Relaxed structures: I4/mcm Ta2Ni(110) on Fm-3m Cu(111)

1 cell of Ta2Ni(110) on 4 of Cu(111), with [1-11] along [10-1]; the film is strained by +4.5% and +0.2% in the plane and −1.7% along its normal. The learned potential PET-MAD placed the film on the substrate, for up to three pairs of terminations. DFT then relaxed up to 6 Å on each side of the interface, with the rest of the substrate held and the rest of the film rigid, and the same atoms of each slab alone.

The interface (24 Cu, 6 Ni and 12 Ta atoms), relaxed in r2SCAN+rVV10:
42
Lattice="5.0479 0 0 -2.5239 4.3716 0 0 0 38.4" pbc="T T F"
Cu 1.262 0.724 7.528
Cu 3.787 0.724 7.528
Cu 0.001 2.909 7.528
Cu 2.525 2.909 7.528
Cu 0 1.452 9.556
Cu 2.524 1.452 9.556
Cu -1.262 3.638 9.556
Cu 1.262 3.638 9.556
Cu 0.005 0.002 11.588
Cu 2.529 0.002 11.588
Cu -1.257 2.188 11.588
Cu 1.267 2.188 11.588
Cu 1.278 0.728 13.644
Cu 3.8 0.731 13.631
Cu 0.012 2.912 13.628
Cu 2.544 2.909 13.629
Cu 1.282 3.636 15.647
Cu 0.011 1.462 15.69
Cu 2.562 1.459 15.707
Cu -1.236 3.623 15.692
Cu 1.277 2.18 17.702
Cu -2.508 4.364 17.668
Cu 0.02 4.359 17.695
Cu -1.247 2.179 18.537
Ta 1.224 0.697 19.934
Ta 1.346 3.66 19.941
Ta -1.238 2.18 21.161
Ni 1.286 2.179 22.016
Ni 0.024 4.367 22.005
Ta -2.499 4.366 22.757
Ta 2.61 1.49 24.143
Ta -0.036 2.871 24.142
Ta -2.498 4.365 25.509
Ni 1.286 2.182 26.274
Ni 0.022 4.367 26.274
Ta -1.235 2.181 27.005
Ta 1.23 0.693 28.38
Ta 1.336 3.67 28.382
Ta -1.239 2.183 29.711
Ni 2.548 0 30.545
Ni 1.284 2.183 30.545
Ta -2.499 4.369 30.951

The strained slab of I4/mcm Ta2Ni(110) alone (6 Ni and 12 Ta atoms), relaxed in r2SCAN+rVV10:
18
Lattice="5.0479 0 0 -2.5239 4.3716 0 0 0 24" pbc="T T F"
Ta 1.197 0.653 6.511
Ta 1.378 3.714 6.512
Ta -1.234 2.184 7.513
Ni 1.289 2.184 8.499
Ni 0.027 4.37 8.514
Ta -2.497 4.369 9.247
Ta 2.611 1.493 10.626
Ta -0.032 2.875 10.626
Ta -2.495 4.368 11.999
Ni 1.289 2.185 12.764
Ni 0.025 4.37 12.764
Ta -1.232 2.184 13.495
Ta 1.233 0.696 14.87
Ta 1.339 3.673 14.872
Ta -1.236 2.186 16.201
Ni 2.551 0.003 17.035
Ni 1.287 2.186 17.035
Ta 0.027 0 17.441

The interface (24 Cu, 6 Ni and 12 Ta atoms), relaxed in r2SCAN+rVV10:
42
Lattice="5.0479 0 0 -2.5239 4.3716 0 0 0 38.4" pbc="T T F"
Cu 1.262 0.724 7.688
Cu 3.787 0.724 7.688
Cu 0.001 2.909 7.688
Cu 2.525 2.909 7.688
Cu 0 1.452 9.716
Cu 2.524 1.452 9.716
Cu -1.262 3.638 9.716
Cu 1.262 3.638 9.716
Cu 0.005 0.002 11.748
Cu 2.529 0.002 11.748
Cu -1.257 2.188 11.748
Cu 1.267 2.188 11.748
Cu 1.27 0.737 13.795
Cu 3.792 0.73 13.815
Cu 0.015 2.91 13.793
Cu 2.52 2.909 13.785
Cu -1.263 3.631 15.773
Cu 0.029 1.466 15.873
Cu 2.52 1.467 15.883
Cu 1.278 3.622 15.878
Cu -0.053 4.331 17.817
Cu -2.467 4.362 17.846
Cu -1.234 2.222 17.863
Cu 1.329 2.216 18.21
Ta 3.69 0.634 19.882
Ni 1.148 0.608 20.145
Ni -0.144 2.833 20.162
Ta 2.385 2.799 21.09
Ta -0.176 1.335 22.433
Ta -0.078 4.314 22.433
Ta 2.399 2.818 23.812
Ni 1.138 0.634 24.579
Ni -0.127 2.819 24.579
Ta 3.664 0.633 25.344
Ta 1.201 2.129 26.681
Ta -1.45 3.511 26.681
Ta 3.661 0.635 28.103
Ni 1.136 0.634 28.798
Ni -0.125 2.82 28.798
Ta 2.402 2.823 29.806
Ta -0.24 1.299 30.78
Ta -0.015 4.345 30.781

The strained slab of I4/mcm Ta2Ni(110) alone (6 Ni and 12 Ta atoms), relaxed in r2SCAN+rVV10:
18
Lattice="5.0479 0 0 -2.5239 4.3716 0 0 0 24" pbc="T T F"
Ta 3.627 0.64 6.487
Ni 1.103 0.641 6.917
Ni -0.159 2.826 6.914
Ta 2.365 2.826 7.791
Ta -0.221 1.33 9.09
Ta -0.098 4.322 9.09
Ta 2.365 2.826 10.486
Ni 1.103 0.641 11.24
Ni -0.161 2.826 11.24
Ta 3.63 0.64 12.005
Ta 1.167 2.136 13.342
Ta -1.484 3.518 13.342
Ta 3.626 0.642 14.764
Ni 1.102 0.641 15.459
Ni -0.16 2.827 15.459
Ta 2.368 2.83 16.468
Ta -0.274 1.306 17.441
Ta -0.049 4.352 17.442

The interface (24 Cu, 6 Ni and 12 Ta atoms), relaxed in r2SCAN+rVV10:
42
Lattice="5.0479 0 0 -2.5239 4.3716 0 0 0 38.4" pbc="T T F"
Cu 1.262 0.724 7.338
Cu 3.787 0.724 7.338
Cu 0.001 2.909 7.338
Cu 2.525 2.909 7.338
Cu 0 1.452 9.366
Cu 2.524 1.452 9.366
Cu -1.262 3.638 9.366
Cu 1.262 3.638 9.366
Cu 0.005 0.002 11.398
Cu 2.529 0.002 11.398
Cu -1.257 2.188 11.398
Cu 1.267 2.188 11.398
Cu 1.278 0.729 13.442
Cu 0.013 2.914 13.441
Cu 3.796 0.728 13.451
Cu 2.533 2.913 13.452
Cu 2.541 1.45 15.521
Cu 0.03 1.458 15.485
Cu -1.236 3.641 15.481
Cu 1.273 3.635 15.505
Cu 0.042 0.01 17.478
Cu -1.201 2.202 17.518
Cu 1.281 2.176 17.608
Cu 0.008 4.361 17.608
Ni 3.898 0.766 19.451
Ni 2.641 2.976 19.456
Ta 0.113 2.947 20.134
Ta 0.153 0.071 21.529
Ta 2.581 1.468 21.526
Ta 0.101 2.958 22.877
Ni 3.891 0.772 23.65
Ni 2.627 2.958 23.647
Ta 1.367 0.773 24.415
Ta -1.107 2.263 25.792
Ta 1.313 3.655 25.792
Ta 1.368 0.774 27.13
Ni 3.888 0.772 27.933
Ni 2.626 2.958 27.934
Ta 0.102 2.958 28.64
Ta 0.139 0.065 30.043
Ta 2.591 1.477 30.042
Ta 0.103 2.957 31.146

The strained slab of I4/mcm Ta2Ni(110) alone (6 Ni and 12 Ta atoms), relaxed in r2SCAN+rVV10:
18
Lattice="5.0479 0 0 -2.5239 4.3716 0 0 0 25.6" pbc="T T F"
Ni 3.889 0.787 6.955
Ni 2.627 2.972 6.966
Ta 0.104 2.972 7.714
Ta 0.157 0.091 8.999
Ta 2.575 1.478 8.999
Ta 0.105 2.969 10.351
Ni 3.891 0.784 11.122
Ni 2.629 2.97 11.117
Ta 1.368 0.783 11.884
Ta -1.106 2.273 13.261
Ta 1.313 3.666 13.261
Ta 1.368 0.784 14.6
Ni 3.889 0.782 15.403
Ni 2.627 2.969 15.403
Ta 0.102 2.968 16.11
Ta 0.139 0.075 17.512
Ta 2.591 1.488 17.512
Ta 0.103 2.967 18.616
